Relaxed surfaces of Cd2N9B9 (P2/m)

Miller indices refer to the conventional cell with roughly a = 4.3 Å, b = 7.5 Å, c = 27.2 Å, beta = 90.0°. A slab's termination, or an adsorbate's site, needn't be the most stable one. Unless it was free, the lattice is the bulk crystal's, which may come from another functional.

A (001) slab (36 B, 8 Cd and 36 N atoms), relaxed in r2SCAN:
80
Lattice="4.3342 0 0 0 7.4958 0 0 0 38.5353" pbc="T T F"
B 1.063 0 7.192
N 2.508 0 7.191
N 0.341 1.249 7.191
B 3.23 1.249 7.192
B 1.063 2.499 7.192
N 2.508 2.499 7.191
N 0.341 3.748 7.191
B 3.231 3.748 7.192
B 1.063 4.997 7.192
N 2.508 4.997 7.191
N 0.341 6.247 7.191
B 3.23 6.247 7.192
N 1.065 0 10.634
B 2.509 0 10.634
B 0.342 1.249 10.634
N 3.232 1.249 10.634
N 1.065 2.499 10.634
B 2.509 2.499 10.634
B 0.342 3.748 10.634
N 3.232 3.748 10.633
N 1.065 4.997 10.634
B 2.509 4.997 10.634
B 0.342 6.246 10.634
N 3.232 6.247 10.634
B 1.064 0 14.092
N 2.508 0 14.093
N 0.341 1.249 14.088
B 3.231 1.25 14.088
B 1.065 2.499 14.081
N 2.509 2.499 14.078
N 0.342 3.748 14.074
B 3.232 3.748 14.077
B 1.065 4.997 14.081
N 2.509 4.997 14.078
N 0.341 6.246 14.088
B 3.231 6.246 14.088
Cd 2.487 0 17.88
Cd 0.32 1.874 17.87
Cd 2.487 3.748 17.886
Cd 0.32 5.622 17.87
Cd 0.327 3.748 20.649
Cd 0.327 0 20.655
Cd 2.494 1.874 20.665
Cd 2.494 5.622 20.665
N 0.306 0 24.442
B 1.75 0 24.444
N 2.473 1.249 24.447
B 3.917 1.25 24.447
N 2.473 6.246 24.447
B 3.917 6.246 24.447
N 0.305 2.499 24.457
B 1.749 2.499 24.455
N 2.472 3.748 24.462
B 3.916 3.748 24.458
N 0.305 4.997 24.457
B 1.749 4.997 24.455
B 0.305 0 27.901
N 1.749 0 27.901
B 2.472 1.249 27.901
N 3.916 1.249 27.901
B 0.305 2.499 27.901
N 1.749 2.499 27.902
B 2.472 3.748 27.902
N 3.916 3.748 27.902
B 0.305 4.997 27.901
N 1.749 4.997 27.902
B 2.472 6.246 27.901
N 3.916 6.247 27.901
N 0.306 0 31.344
B 1.751 0 31.343
N 2.473 1.249 31.344
B 3.918 1.249 31.343
N 0.306 2.499 31.344
B 1.751 2.499 31.343
N 2.473 3.748 31.344
B 3.918 3.748 31.344
N 0.306 4.997 31.344
B 1.751 4.997 31.343
N 2.473 6.247 31.344
B 3.918 6.247 31.343
